Relaxed surfaces of Rb2LaSb4O12F (C2/m)

Miller indices refer to the conventional cell with roughly a = 28.5 Å, b = 9.0 Å, c = 5.3 Å, beta = 90.1°. A slab's termination, or an adsorbate's site, needn't be the most stable one. Unless it was free, the lattice is the bulk crystal's, which may come from another functional.

A (100) slab (4 F, 4 La, 48 O, 8 Rb and 16 Sb atoms), relaxed in r2SCAN+rVV10:
80
Lattice="9.0398 0 0 0 10.6218 0 0 0 30.1475" pbc="T T F"
F 5.649 0.983 8.477
F 3.391 6.294 8.477
Rb 8.079 0.902 9.211
Rb 0.961 6.213 9.211
Rb 4.536 3.904 9.273
Rb 4.504 9.215 9.273
O 4.512 1.991 11.411
O 1.678 2.306 11.371
O 7.343 2.307 11.402
O 9.037 4.611 11.379
O 6.203 4.95 11.385
O 2.809 4.966 11.374
O 4.528 7.302 11.411
O 1.697 7.618 11.402
O 7.362 7.617 11.371
O 0.003 9.922 11.379
O 2.837 10.261 11.385
O 6.231 10.276 11.374
Sb 2.992 1.301 12.411
Sb 6.02 1.298 12.431
Sb 1.511 3.948 12.428
Sb 7.521 3.958 12.432
Sb 3.019 6.609 12.431
Sb 6.048 6.612 12.411
Sb 1.519 9.269 12.432
Sb 7.528 9.259 12.428
O 1.684 0.304 13.596
O 7.338 0.295 13.604
O 4.508 0.626 13.596
O 2.816 2.948 13.605
O 6.214 2.952 13.614
O 9.035 3.303 13.607
O 1.701 5.606 13.604
O 7.356 5.615 13.596
O 4.532 5.937 13.596
O 2.826 8.263 13.614
O 6.224 8.259 13.605
O 0.004 8.614 13.607
La 9.029 1.32 15.075
La 4.509 3.97 15.073
La 0.011 6.631 15.075
La 4.531 9.281 15.073
O 4.516 1.987 16.54
O 1.694 2.338 16.533
O 7.336 2.342 16.542
O 2.818 4.995 16.543
O 4.524 7.298 16.54
O 7.346 7.649 16.533
O 1.704 7.653 16.542
O 6.221 10.306 16.543
O 9.028 4.664 16.552
O 6.204 4.986 16.551
O 0.012 9.975 16.552
O 2.836 10.297 16.551
Sb 3.001 1.332 17.715
Sb 6.031 1.342 17.719
Sb 1.501 3.992 17.716
Sb 7.512 3.989 17.737
Sb 6.039 6.643 17.715
Sb 3.009 6.653 17.719
Sb 1.528 9.3 17.737
Sb 7.539 9.303 17.716
O 2.823 2.983 18.746
O 9.032 3.299 18.736
O 6.216 8.294 18.746
O 0.008 8.61 18.736
O 1.683 0.34 18.763
O 7.329 0.325 18.773
O 4.517 0.679 18.769
O 6.198 2.984 18.776
O 1.711 5.635 18.773
O 7.357 5.651 18.763
O 4.523 5.99 18.769
O 2.842 8.295 18.776
Rb 0.016 1.386 20.874
Rb 3.559 4.388 20.936
Rb 9.024 6.697 20.874
Rb 5.481 9.699 20.936
F 1.129 4.307 21.67
F 7.911 9.618 21.67

A (001) slab (6 F, 6 La, 72 O, 12 Rb and 24 Sb atoms), relaxed in r2SCAN+rVV10:
120
Lattice="9.0398 0 0 -4.5199 14.2475 0 0 0 31.2344" pbc="T T F"
O 1.723 5.299 7.675
O 7.317 5.299 7.675
O -1.667 8.515 7.983
O 1.667 8.515 7.983
O 4.52 4.087 8.081
O 4.52 8.173 8.464
La 0 6.925 8.579
O 4.52 10.657 8.855
Sb 2.984 4.948 8.983
Sb 6.056 4.948 8.983
Sb 3.009 9.342 8.957
Sb 6.031 9.342 8.957
Rb 0 1.351 9.389
Rb 0 12.847 9.557
O 4.52 5.905 9.829
O -1.889 10.716 9.857
O 1.889 10.716 9.857
O -1.752 5.988 10.26
O 1.752 5.988 10.26
F 2.233 0.039 10.359
F 6.806 0.039 10.359
O 2.723 3.6 10.369
O 6.317 3.6 10.369
O 0 3.647 10.84
O 2.941 8.603 10.795
O 6.099 8.603 10.795
O 0 8.637 10.941
Rb 4.52 12.578 11.04
Rb 4.52 1.6 11.294
Sb 1.519 4.583 11.636
Sb 7.521 4.583 11.636
Sb -1.513 9.798 11.578
Sb 1.513 9.798 11.578
La 4.52 7.141 11.914
O 0 10.963 12.079
O 0 5.611 12.5
O -2.801 10.884 12.593
O 2.801 10.884 12.593
O 2.856 5.609 12.737
O 6.184 5.609 12.737
O 1.739 3.354 13.16
O 7.301 3.354 13.16
O -1.655 8.701 13.315
O 1.655 8.701 13.315
O 4.52 3.318 13.635
O 4.52 8.692 13.714
Sb 2.996 4.357 14.298
Sb 6.043 4.357 14.298
Sb -2.988 9.899 14.275
Sb 2.988 9.899 14.275
Rb 0 1.301 14.445
La 0 7.153 14.368
Rb 0 13.005 14.411
O 4.52 10.957 14.882
O 4.52 5.537 14.969
O -1.688 5.549 15.296
O 1.688 5.549 15.296
O -1.708 10.96 15.298
O 1.708 10.96 15.298
F 2.275 0.016 15.617
F 6.765 0.016 15.617
O 2.812 3.319 15.937
O 6.228 3.319 15.937
O 2.832 8.73 15.938
O 6.208 8.73 15.938
O 0 8.742 16.265
O 0 3.321 16.353
Rb 4.52 1.274 16.823
Rb 4.52 12.977 16.79
La 4.52 7.125 16.867
Sb -1.523 9.921 16.937
Sb 1.523 9.921 16.937
Sb 1.532 4.38 16.96
Sb 7.508 4.38 16.96
O 0 5.586 17.521
O 0 10.961 17.599
O 2.864 5.578 17.919
O 6.175 5.578 17.919
O -2.781 10.924 18.075
O 2.781 10.924 18.075
O -1.664 8.669 18.498
O 1.664 8.669 18.498
O 1.719 3.394 18.641
O 7.321 3.394 18.641
O 4.52 8.667 18.734
O 4.52 3.315 19.156
La 0 7.138 19.32
Sb -3.001 9.696 19.598
Sb 3.001 9.696 19.598
Sb 3.007 4.481 19.657
Sb 6.033 4.481 19.657
Rb 0 12.679 19.941
Rb 0 1.7 20.195
O 4.52 5.642 20.293
O -1.579 5.676 20.439
O 1.579 5.676 20.439
O 4.52 10.632 20.395
O -1.797 10.678 20.865
O 1.797 10.678 20.865
F -2.287 14.24 20.875
F 2.287 14.24 20.875
O 2.768 8.29 20.974
O 6.272 8.29 20.974
O 2.631 3.562 21.377
O 6.409 3.562 21.377
O 0 8.374 21.405
Rb 4.52 1.431 21.677
Rb 4.52 12.927 21.845
Sb -1.511 4.936 22.278
Sb 1.511 4.936 22.278
Sb -1.536 9.33 22.251
Sb 1.536 9.33 22.251
O 0 3.622 22.38
La 4.52 7.353 22.655
O 0 6.106 22.77
O 0 10.191 23.153
O 2.853 5.763 23.252
O 6.187 5.763 23.252
O -2.797 8.98 23.56
O 2.797 8.98 23.56

A (13-1) slab (10 F, 10 La, 120 O, 20 Rb and 40 Sb atoms), relaxed in r2SCAN+rVV10 with the first 70 atoms held:
200
Lattice="15.8697 0 0 7.9276 16.5144 0 0 0 28.5584" pbc="T T F"
O 4.198 1.909 12.007
O 8.147 10.165 12.009
Rb 18.577 10.007 12.084
Rb 14.772 2.098 12.301
O 5.407 4.518 12.308
O 6.899 7.62 12.331
O 9.381 12.771 12.317
F 21.867 13.731 12.32
O 10.83 15.893 12.327
O 12.763 7.907 12.447
O 16.727 16.172 12.444
O 10.018 2.254 12.76
O 11.515 5.363 12.778
O 13.978 10.514 12.767
O 15.459 13.621 12.773
O 6.846 2.568 13.189
O 9.332 7.715 13.176
O 10.814 10.823 13.181
O 13.276 15.974 13.17
O 8.065 5.165 13.505
O 12.028 13.43 13.501
O 11.457 0.304 13.641
Rb 2.091 2.724 13.647
O 13.961 5.444 13.621
F 18.794 7.606 13.628
O 15.41 8.565 13.631
O 17.892 13.717 13.618
O 12.666 2.913 13.942
O 16.644 11.172 13.939
Rb 6.214 11.329 13.864
Sb 6.288 4.334 14.041
Sb 10.269 12.589 14.044
Sb 7.621 7.076 14.061
Sb 11.568 15.336 14.056
La 7.336 0.408 14.273
La 11.312 8.682 14.285
Sb 11.027 2.014 14.498
Sb 12.36 4.756 14.518
Sb 15.007 10.268 14.503
Sb 16.306 13.015 14.514
O 5.982 6.176 14.617
O 9.931 14.432 14.619
Rb 20.362 14.275 14.694
O 3.238 0.524 14.927
F 15.723 1.484 14.93
O 4.687 3.645 14.937
Rb 16.557 6.365 14.911
O 7.191 8.786 14.918
O 8.683 11.887 14.941
O 10.583 3.925 15.054
O 14.547 12.174 15.057
O 9.316 1.374 15.383
O 11.802 6.521 15.37
O 13.299 9.63 15.388
O 15.762 14.781 15.377
O 7.133 3.727 15.78
O 8.63 6.835 15.799
O 11.116 11.983 15.786
O 12.598 15.09 15.791
O 5.885 1.182 16.111
O 9.849 9.432 16.115
O 11.749 1.47 16.228
O 15.745 9.711 16.231
F 20.579 11.873 16.238
O 17.194 12.833 16.241
O 13.241 4.571 16.251
Rb 3.876 6.992 16.257
O 18.428 15.439 16.549
Rb 7.998 15.597 16.474
O 14.45 7.181 16.552
O 10.407 0.845 7.845
O 16.807 14.141 7.822
O 13.031 5.893 7.938
O 13.839 15.648 7.947
O 7.412 2.261 7.971
O 9.889 7.416 7.998
O 14.572 8.92 7.951
O 11.389 10.52 7.989
O 12.672 2.871 8.409
O 16.729 11.092 8.433
O 8.859 4.743 8.519
O 10.6 14.059 8.519
La 8.022 0.046 8.631
O 6.597 5.831 8.633
Rb 15.735 6.355 8.666
La 11.917 8.333 8.749
O 12.858 12.964 8.678
Sb 7.097 3.881 8.843
Sb 8.413 6.638 8.85
Sb 11.066 12.142 8.858
Sb 12.405 14.885 8.853
Sb 11.137 1.875 9.201
Sb 12.471 4.666 9.225
Sb 15.186 10.13 9.226
Sb 16.518 12.932 9.193
Rb 1.401 1.621 9.439
O 3.68 0.034 9.607
O 5.314 3.472 9.615
O 7.654 8.329 9.606
Rb 6.488 10.911 9.597
O 9.266 11.711 9.621
O 10.863 3.723 9.918
O 14.924 11.97 9.925
Rb 21.275 15.039 10.08
O 9.543 1.248 10.312
O 11.944 6.313 10.321
O 13.537 9.563 10.311
O 15.961 14.572 10.294
F 15.342 0.169 10.458
O 7.609 3.525 10.713
O 9.004 6.487 10.719
O 11.546 11.76 10.728
O 12.988 14.76 10.734
O 6.27 0.914 10.836
O 12.078 1.12 10.754
O 13.66 4.434 10.757
O 10.23 9.166 10.836
O 16.075 9.346 10.782
O 17.657 12.681 10.771
O 14.783 6.951 11.214
F 16.894 3.325 11.311
F 5.064 9.779 11.314
O 18.77 15.199 11.262
Sb 4.538 0.063 11.404
Sb 5.849 2.809 11.403
Sb 8.491 8.306 11.413
Sb 9.814 11.057 11.428
Rb 4.425 7.009 11.493
La 13.506 12.664 11.749
La 9.534 4.414 11.813
Sb 10.525 0.519 11.882
Sb 13.183 6.02 11.877
Sb 14.489 8.778 11.883
Sb 17.141 14.287 11.861
Rb 8.096 15.271 12.519
Rb 18.48 10.333 16.04
Sb 4.159 0.312 16.676
Sb 5.465 3.07 16.682
La 9.114 4.675 16.746
Sb 8.123 8.57 16.676
Sb 9.435 11.317 16.697
La 13.07 12.94 16.809
Sb 10.157 0.784 17.146
Rb 14.223 2.081 17.066
Sb 16.761 14.547 17.13
F 17.623 5.765 17.248
Sb 12.799 6.28 17.155
Sb 14.11 9.026 17.154
F 21.512 15.825 17.244
O 3.865 2.138 17.344
O 7.805 10.405 17.297
O 12.378 8.175 17.723
O 16.345 16.438 17.722
O 9.644 2.603 17.84
O 4.988 4.655 17.802
O 11.039 5.564 17.845
O 6.57 7.97 17.805
O 13.587 10.844 17.824
O 8.918 12.923 17.788
O 15.029 13.844 17.831
O 10.501 16.258 17.777
F 19.176 8.92 18.1
O 6.704 2.777 18.237
O 9.105 7.841 18.247
O 13.038 16.041 18.247
O 10.614 11.031 18.264
Rb 5.301 10.565 18.478
O 7.785 5.366 18.641
O 11.651 13.634 18.634
O 13.334 5.618 18.943
O 17.309 13.893 18.937
O 10.994 0.761 18.952
O 14.968 9.055 18.951
Rb 20.087 14.693 18.961
Rb 17.247 7.469 19.12
Sb 6.177 4.423 19.334
Sb 11.389 15.474 19.332
Sb 7.511 7.214 19.357
Sb 10.057 12.672 19.366
Sb 10.235 2.451 19.709
Sb 11.55 5.208 19.715
Sb 14.171 10.718 19.705
Sb 15.51 13.462 19.701
La 6.731 0.757 19.81
Rb 2.913 2.734 19.892
O 12.051 3.258 19.925
La 10.626 9.043 19.927
O 13.717 12.64 19.88
O 9.789 4.347 20.039
O 15.976 11.545 20.039
O 5.976 6.219 20.15
O 9.846 14.512 20.125
O 4.076 0.169 20.607
O 8.759 1.674 20.56
O 5.617 3.197 20.62
O 11.236 6.828 20.588
O 12.737 9.956 20.612
O 15.187 15.084 20.57
O 8.241 8.245 20.713
O 9.769 11.463 20.736

A (331) slab (10 F, 10 La, 120 O, 20 Rb and 40 Sb atoms), relaxed in r2SCAN+rVV10 with the first 82 atoms held:
200
Lattice="14.9473 0 0 -2.7113 18.1168 0 0 0 29.9124" pbc="T T F"
La 9.539 5.11 12.435
La 8.179 14.147 12.425
O 11.786 0.791 12.659
O 10.436 9.844 12.661
O 13.906 2.861 13.032
O 11.449 3.641 12.964
O 10.948 7.055 12.98
O 13.083 8.519 13.002
O 12.536 11.916 13.027
O 10.091 12.7 12.972
O 9.575 16.104 12.981
O 11.693 17.572 13.011
F 2.065 6.268 13.06
Sb 6.566 7.77 13.138
Sb 5.194 16.821 13.141
Sb 7.476 1.722 13.155
Sb 6.104 10.774 13.156
Rb 1.437 1.341 13.318
O 13.548 5.715 13.327
O 12.202 14.783 13.32
Rb 0.094 10.787 13.523
Rb 2.684 13.142 13.863
O 6.888 0.097 14.059
Rb 4.053 4.472 14.069
O 5.523 9.146 14.066
Sb 12.961 4.09 14.232
Sb 12.531 7.108 14.245
Sb 11.622 13.155 14.231
Sb 11.159 16.159 14.248
F 0.713 17.661 14.326
O 8.988 2.171 14.423
O 6.531 2.951 14.355
O 6.032 6.357 14.375
O 8.15 7.825 14.406
O 7.634 11.229 14.414
O 5.189 12.013 14.36
O 4.642 15.41 14.385
O 6.777 16.874 14.407
O 8.651 5.021 14.727
O 7.29 14.085 14.725
La 10.898 0.702 14.951
La 9.546 9.782 14.961
O 11.793 5.463 15.185
O 10.443 14.515 15.187
O 12.294 2.659 15.507
O -0.536 4.127 15.537
O 11.456 8.313 15.49
O 10.956 11.727 15.506
O -1.857 13.191 15.528
O 10.098 17.372 15.498
O -1.034 7.533 15.558
F 2.072 10.94 15.586
O -2.404 16.588 15.553
Sb 7.913 3.376 15.667
Sb 7.483 6.394 15.681
Sb 6.573 12.442 15.664
Sb 6.111 15.446 15.682
O -0.026 1.337 15.846
Rb 1.444 6.012 15.844
O -1.391 10.386 15.853
Rb 0.101 15.459 16.049
Rb 2.692 17.813 16.389
O 6.896 4.769 16.585
Rb 4.06 9.143 16.595
O 5.53 13.818 16.592
Sb 13.878 2.714 16.774
Sb 12.968 8.762 16.758
Sb 12.538 11.78 16.771
Sb 11.629 17.827 16.756
O 7.361 1.965 16.911
O 9.496 3.429 16.933
F 3.432 4.216 16.852
O 8.995 6.843 16.949
O 6.538 7.623 16.881
O 6.04 11.029 16.901
O 8.158 12.497 16.932
O 7.642 15.901 16.94
O 5.196 16.684 16.886
O 10.008 0.64 17.251
O 8.658 9.692 17.253
La 10.905 5.374 17.477
La 9.554 14.453 17.487
O 10.766 2.475 8.023
O 9.955 7.99 8.021
O 9.417 11.521 8.024
O 8.612 17.057 8.012
O 11.743 5.432 8.117
O 10.374 14.485 8.11
Rb 0.472 0.401 8.973
Rb -0.765 9.844 9.098
Sb 11.351 3.795 9.189
Sb 10.867 6.87 9.184
Sb 9.992 12.847 9.187
Sb 9.493 15.918 9.18
O 7.713 1.945 9.319
O 6.896 7.6 9.315
O 6.362 10.99 9.317
O 5.552 16.646 9.315
La 9.666 0.503 9.412
La 8.324 9.558 9.402
O 7.847 4.855 9.93
O 6.504 13.896 9.936
O 10.428 5.228 10.226
O 12.443 7.443 10.214
O 9.067 14.281 10.222
O 11.067 16.476 10.22
O 12.99 3.746 10.265
O 11.632 12.802 10.259
Sb 6.962 3.171 10.502
Sb 6.517 6.214 10.498
Sb 5.6 12.211 10.497
Sb 5.177 15.257 10.498
O 10.789 2.444 10.647
O 5.459 4.506 10.643
O 4.111 13.552 10.627
O 8.583 17.033 10.649
O 9.953 7.971 10.656
O 9.424 11.513 10.651
O 13.478 1.048 10.766
O 12.096 10.117 10.751
F 0.731 8.939 10.896
F -0.728 17.885 10.892
Rb 0.12 6.32 11.179
Rb -1.125 14.938 11.191
Sb 12.465 2.444 11.707
O 5.278 7.168 11.736
Sb 11.559 8.486 11.711
Sb 11.101 11.506 11.716
O 3.926 16.208 11.72
Sb 10.186 17.532 11.71
O 6.048 1.914 11.753
O 4.682 10.955 11.757
Rb 1.66 17.715 11.926
O 8.204 3.205 12.029
O 7.698 6.538 12.041
O 6.837 12.248 12.026
O 6.345 15.592 12.046
O 8.569 0.344 12.16
Rb 2.954 8.636 12.19
O 7.215 9.406 12.171
F 0.463 13.346 12.558
F 2.322 15.255 17.354
O 13.229 1.078 17.742
Rb 2.543 1.848 17.722
O 11.875 10.14 17.753
O 12.746 3.946 17.871
O 12.24 7.279 17.883
O 11.388 13.008 17.867
O 10.895 16.352 17.887
Rb 1.125 10.885 17.987
Sb 8.885 1.998 18.202
O 0.219 3.316 18.177
Sb 7.979 8.04 18.205
O -0.551 8.57 18.159
Sb 7.546 11.069 18.202
O -1.14 12.393 18.192
Sb 6.631 17.094 18.197
O -1.896 17.646 18.155
Rb 5.376 4.164 18.733
Rb 3.911 13.663 18.721
F 4.766 1.545 19.016
F 3.513 10.716 19.021
O 6.966 9.436 19.147
O 8.348 0.367 19.161
O 10.491 2.513 19.257
O 0.037 5.978 19.269
O 9.655 8.04 19.266
O 9.15 11.567 19.263
O -1.325 15.049 19.286
O 8.308 17.088 19.261
Sb 13.927 4.27 19.415
Sb 13.482 7.313 19.41
Sb 12.556 13.344 19.414
Sb 12.132 16.39 19.415
O 7.454 6.738 19.647
O 8.001 3.041 19.698
O 10.016 5.256 19.686
O 6.666 12.124 19.692
O 8.666 14.32 19.691
O 6.1 15.799 19.654
O 12.597 5.629 19.982
O 11.228 14.705 19.976
La 12.12 0.926 20.51
La 10.778 9.981 20.5
O 13.548 2.884 20.598
O 12.731 8.539 20.593
O 12.181 11.955 20.598
O 11.37 17.611 20.595
Sb 9.577 3.614 20.729
Sb 9.093 6.689 20.724
Sb 8.239 12.682 20.732
Sb 7.74 15.753 20.726
Rb 6.262 0.64 20.815
Rb 5.025 10.083 20.939
O 8.701 5.052 21.795
O 7.358 14.116 21.803
O 10.489 2.494 21.892
O 9.678 8.009 21.889
O 9.121 11.544 21.901
O 8.316 17.08 21.889

A (131) slab (10 F, 10 La, 120 O, 20 Rb and 40 Sb atoms), relaxed in r2SCAN+rVV10 with the first 82 atoms held:
200
Lattice="15.8558 0 0 -7.8927 16.5311 0 0 0 30.2503" pbc="T T F"
La 5.473 6.539 12.51
La 1.523 14.825 12.521
Sb 4.395 2.667 12.779
Sb 1.759 8.185 12.763
Sb 0.463 10.944 12.781
Sb -2.174 16.463 12.764
Rb 0.363 3.898 12.94
O 8.83 3.055 13.024
O 4.877 11.325 13.021
F -2.899 7.617 13.169
Rb -3.718 12.523 13.154
O 7.614 5.661 13.344
O 3.671 13.927 13.336
O 10.084 0.514 13.354
O 6.124 8.764 13.351
O 4.183 0.878 13.531
O 0.244 9.155 13.526
O 11.66 2.52 13.787
O 2.977 3.498 13.836
O 10.14 5.607 13.805
O 7.682 10.77 13.79
O -0.981 11.757 13.829
O 6.205 13.879 13.812
O 1.457 6.585 13.854
O -2.458 14.866 13.851
O 8.934 8.228 14.11
O 4.981 16.481 14.115
O 6.993 0.341 14.289
O 5.503 3.444 14.296
O 3.033 8.592 14.287
O 1.553 11.709 14.304
F 0.16 1.489 14.471
Rb 8.943 13.114 14.486
O 4.287 6.05 14.617
O 0.347 14.311 14.62
Rb 12.754 5.207 14.701
Sb 11.358 0.92 14.877
Sb 8.722 6.438 14.862
Sb 7.398 9.174 14.877
Sb 4.762 14.692 14.86
La 7.644 2.566 15.131
La 3.701 10.811 15.12
Sb 3.947 4.204 15.373
Sb 2.623 6.94 15.388
Sb -0.013 12.458 15.373
Sb -1.309 15.217 15.39
Rb -1.409 8.171 15.549
O 7.058 7.327 15.633
O 3.105 15.597 15.631
Rb 2.402 0.264 15.764
F -4.671 11.889 15.779
O 9.792 1.669 15.946
O 8.312 4.786 15.964
O 5.842 9.934 15.954
O 4.352 13.037 15.961
O 2.411 5.15 16.14
O -1.528 13.428 16.135
O 12.326 1.621 16.422
O 9.888 6.793 16.396
O 1.205 7.771 16.446
O 8.368 9.88 16.414
O 5.91 15.043 16.399
O -2.753 16.03 16.438
O 3.663 2.608 16.461
O -0.315 10.858 16.464
O 11.101 4.222 16.725
O 7.162 12.5 16.72
O 5.221 4.613 16.899
O 3.731 7.717 16.906
O 1.261 12.864 16.896
O -0.219 15.982 16.914
Rb 15.064 0.855 17.096
F -1.612 5.761 17.081
O 6.468 2.053 17.229
O 2.515 10.323 17.226
Rb 10.982 9.48 17.311
Sb 10.882 2.434 17.47
Sb 9.586 5.193 17.487
Sb 6.95 10.71 17.472
Sb 5.626 13.446 17.487
La 5.872 6.839 17.74
La 1.929 15.084 17.729
O 9.645 1.526 8.339
O 8.109 4.693 8.327
O 5.712 9.727 8.312
O 4.15 12.939 8.326
O 4.098 16.035 8.635
O 8.153 7.802 8.678
O 6.677 0.14 9.069
O 5.167 3.23 9.066
O 2.706 8.398 9.057
O 1.216 11.491 9.061
La 3.482 10.673 9.436
La 7.4 2.398 9.458
Sb 10.591 0.543 9.596
Rb 12.688 3.839 9.594
Sb 8.042 6.039 9.598
Sb 6.728 8.86 9.595
Sb 4.092 14.289 9.599
O 4.324 5.987 9.72
O 0.35 14.261 9.687
Rb 8.294 13.862 9.962
Sb 3.891 4.086 10.115
O 2.065 4.934 10.066
Sb 2.6 6.872 10.115
Sb -0.05 12.365 10.111
O -1.887 13.188 10.096
Sb -1.375 15.14 10.12
F -7.819 16.395 10.27
O 6.581 7.072 10.472
O 2.622 15.302 10.495
O 9.209 1.246 10.936
O 11.769 1.452 10.882
O 7.673 4.508 10.922
O 9.443 6.379 10.937
O 5.29 9.549 10.902
O 3.744 12.745 10.917
O 5.487 14.641 10.928
Rb -1.605 8.094 11.027
O 7.872 9.693 10.958
O 0.946 7.343 11.143
O -3.008 15.636 11.149
O 3.213 2.536 11.174
O -0.714 10.785 11.158
O 10.595 3.912 11.405
O 6.679 12.186 11.443
Rb -5.702 16.398 11.616
F 13.977 3.89 11.727
O 4.813 4.38 11.831
O 3.366 7.407 11.848
O 0.865 12.655 11.828
O -0.579 15.668 11.842
O 6.005 1.757 11.966
O 2.059 10.011 11.962
Rb 14.387 0.994 12.07
Rb 10.628 8.596 12.106
F -5.894 13.759 12.139
Sb 10.442 2.138 12.24
Sb 9.108 4.88 12.244
Sb 6.485 10.402 12.235
Sb 5.171 13.16 12.248
Sb 6.174 0.218 18.002
Sb 4.86 2.976 18.015
Sb 2.238 8.498 18.007
Sb 0.903 11.24 18.01
Rb 0.717 4.782 18.144
F -6.509 16.15 18.111
Rb -3.042 12.384 18.18
O 9.286 3.366 18.288
O 5.34 11.621 18.284
O 10.48 0.723 18.423
O 7.979 5.971 18.403
O 6.532 8.998 18.419
O 4.031 14.241 18.408
F -2.631 9.487 18.523
Rb 9.154 13.511 18.635
O 4.666 1.192 18.807
O 0.75 9.466 18.846
O 12.059 2.593 19.092
O 10.399 6.035 19.107
O 8.132 10.842 19.076
O 6.46 14.272 19.102
Rb 12.95 5.284 19.223
O 7.601 0.633 19.333
O 3.473 3.685 19.292
O 6.055 3.829 19.348
O 1.902 6.999 19.313
O 3.672 8.87 19.328
O 2.136 12.132 19.314
O -2.035 15.268 19.323
O -0.424 11.926 19.369
O 4.764 6.306 19.778
O 0.83 14.607 19.755
F -4.585 13.514 19.981
Sb 11.395 1.013 20.139
Sb 8.745 6.506 20.136
Sb 7.454 9.292 20.135
Sb 4.827 14.768 20.131
O 13.232 0.189 20.155
O 9.28 8.444 20.184
Rb -4.842 16.047 20.288
O 7.022 7.391 20.531
O 3.102 15.648 20.563
Sb 4.617 4.518 20.656
Sb 3.303 7.338 20.653
Rb -1.343 9.539 20.656
Sb 0.754 12.834 20.655
Sb -0.64 15.619 20.652
La 7.863 2.705 20.814
La 3.945 10.98 20.793
O 10.129 1.886 21.189
O 8.639 4.98 21.193
O 6.178 10.147 21.185
O 4.668 13.238 21.181
O 3.192 5.576 21.573
O -0.645 13.874 21.615
O 7.195 0.439 21.924
O 5.633 3.65 21.939
O 3.236 8.685 21.923
O 1.7 11.852 21.912

A (22-1) slab (8 F, 8 La, 96 O, 16 Rb and 32 Sb atoms), relaxed in r2SCAN+rVV10 with the first 70 atoms held:
160
Lattice="13.9478 0 0 -2.9453 14.6542 0 0 0 30.5106" pbc="T T F"
O 13.648 1.389 12.521
O 7.181 3.631 12.626
Rb 6.694 11.088 12.56
Sb 8.793 2.394 12.688
La 11.823 5.112 12.738
O 5.351 6.651 12.668
O 4.322 3.59 12.832
Sb 0.891 7.815 12.796
O 2.506 6.597 12.867
O 9.98 8.846 12.981
O 10.271 1.193 13.153
Rb -0.295 13.737 13.211
Sb 5.802 2.272 13.267
O 7.418 1.185 13.371
O 0.942 3.429 13.465
O -0.258 6.393 13.699
O 7.213 8.638 13.793
Sb 8.829 7.55 13.897
O 4.361 8.629 14.011
Rb -1.967 10.74 13.953
O 4.651 0.977 14.183
O 12.125 3.225 14.297
O 10.309 6.232 14.332
Sb -0.208 2.007 14.368
La 2.809 4.71 14.426
O 9.28 3.171 14.496
O 7.45 6.191 14.538
Sb 5.838 7.428 14.476
O 0.984 8.433 14.643
Rb 4.992 13.388 14.604
O 1.274 0.825 14.835
Sb 10.758 1.854 14.932
O 12.378 0.769 15.044
O 5.894 3.021 15.145
F 0.335 11.835 15.256
F 7.307 11.836 15.254
O 4.693 5.996 15.365
O 12.157 8.247 15.467
Sb -0.171 7.163 15.578
O 9.312 8.192 15.676
O 9.603 0.584 15.868
Rb 2.65 10.283 15.907
Sb 4.749 1.589 16.035
O 3.137 2.826 15.973
O 1.307 5.846 16.015
La 7.778 4.307 16.084
Sb 10.794 7.01 16.142
O 0.277 2.785 16.179
O 12.409 5.792 16.214
O 5.936 8.04 16.328
O 6.226 0.388 16.499
Sb 1.758 1.467 16.614
Rb 9.609 12.931 16.557
O 3.373 0.379 16.718
O 10.845 2.624 16.812
O 9.645 5.588 17.045
O 3.169 7.832 17.14
Sb 4.784 6.745 17.243
Rb 7.936 9.935 17.3
O 0.316 7.824 17.358
O 0.606 0.171 17.529
O 8.081 2.42 17.643
Sb 9.696 1.202 17.715
O 6.265 5.427 17.678
O 5.236 2.366 17.843
La 12.712 3.905 17.773
Sb 1.794 6.623 17.822
O 3.406 5.386 17.884
O 10.887 7.628 17.99
Rb 0.947 12.583 17.951
O 8.624 9.841 7.644
O 3.171 8.209 8.251
O -0.02 4.907 8.498
O 5.908 9.719 8.647
Sb 7.738 8.875 8.906
O -0.156 8.28 9.019
O 11.302 2.431 9.111
La 1.546 6.558 9.193
O 6.37 7.302 9.275
Sb 4.704 8.354 9.323
Sb 12.853 3.686 9.429
O 8.339 4.345 9.432
O 9.056 7.443 9.423
Rb 10.005 11.801 9.478
O 0.171 2.213 9.72
O 11.301 4.83 9.891
Sb 9.867 3.468 10.008
O 4.962 4.096 9.992
Rb 5.658 13.893 10.063
O 11.189 9.389 10.319
O 3.771 6.946 10.464
Sb -1.19 8.262 10.577
O 8.267 9.542 10.697
F 7.838 12.743 10.693
O 8.922 1.883 10.77
La 6.792 5.405 10.806
Rb 2.599 11.362 10.83
O 2.188 4.075 10.903
Sb 3.867 2.992 11.035
Sb 9.723 8.23 11.09
O 4.748 9.251 11.081
O 0.262 6.876 11.163
O -0.62 3.992 11.324
O 11.402 7.067 11.31
O 2.502 1.588 11.404
O 5.265 1.651 11.467
Sb 0.855 2.677 11.531
O 9.931 3.868 11.951
O 8.646 6.808 12.047
O 2.242 8.993 12.04
F -2.455 12.51 12.095
F 4.456 12.579 12.065
Sb 3.879 7.891 12.227
O -0.492 9.121 12.176
Rb 9.225 13.708 12.627
Rb -1.584 9.963 17.884
Sb 6.708 1.125 18.284
O 8.133 14.55 18.334
F 3.186 11.092 18.446
F 10.097 11.161 18.415
O 8.345 0.024 18.47
O 1.941 2.209 18.463
O 0.656 5.149 18.559
Sb 9.732 6.34 18.98
O 5.322 7.366 19.044
O 8.085 7.429 19.106
O 13.133 1.949 19.2
O 11.207 5.025 19.187
O 10.325 2.141 19.348
Sb 0.864 0.787 19.42
O 2.893 14.42 19.429
Sb 6.72 6.025 19.476
O 8.399 4.942 19.607
La 3.795 3.612 19.705
O 1.665 7.134 19.741
Rb 5.042 12.31 19.681
F -0.196 10.928 19.817
O -0.626 14.129 19.814
Sb 11.777 0.755 19.933
O 6.815 2.071 20.047
O 10.401 14.282 20.192
Rb 1.983 9.778 20.448
O 5.625 4.921 20.519
Sb 0.72 5.549 20.503
O -0.714 4.187 20.619
O 10.416 6.804 20.791
Rb -2.363 11.871 21.032
O 1.531 1.574 21.088
O 2.248 4.672 21.079
Sb 11.682 5.331 21.082
Sb 5.883 0.663 21.187
O 4.217 1.715 21.235
La 9.041 2.458 21.318
O -0.715 6.586 21.399
O 10.743 0.737 21.492
Sb 2.849 0.142 21.604
O 1.733 13.952 21.863
O 10.607 4.11 22.012
O 7.415 0.808 22.259
O -0.982 13.83 22.866
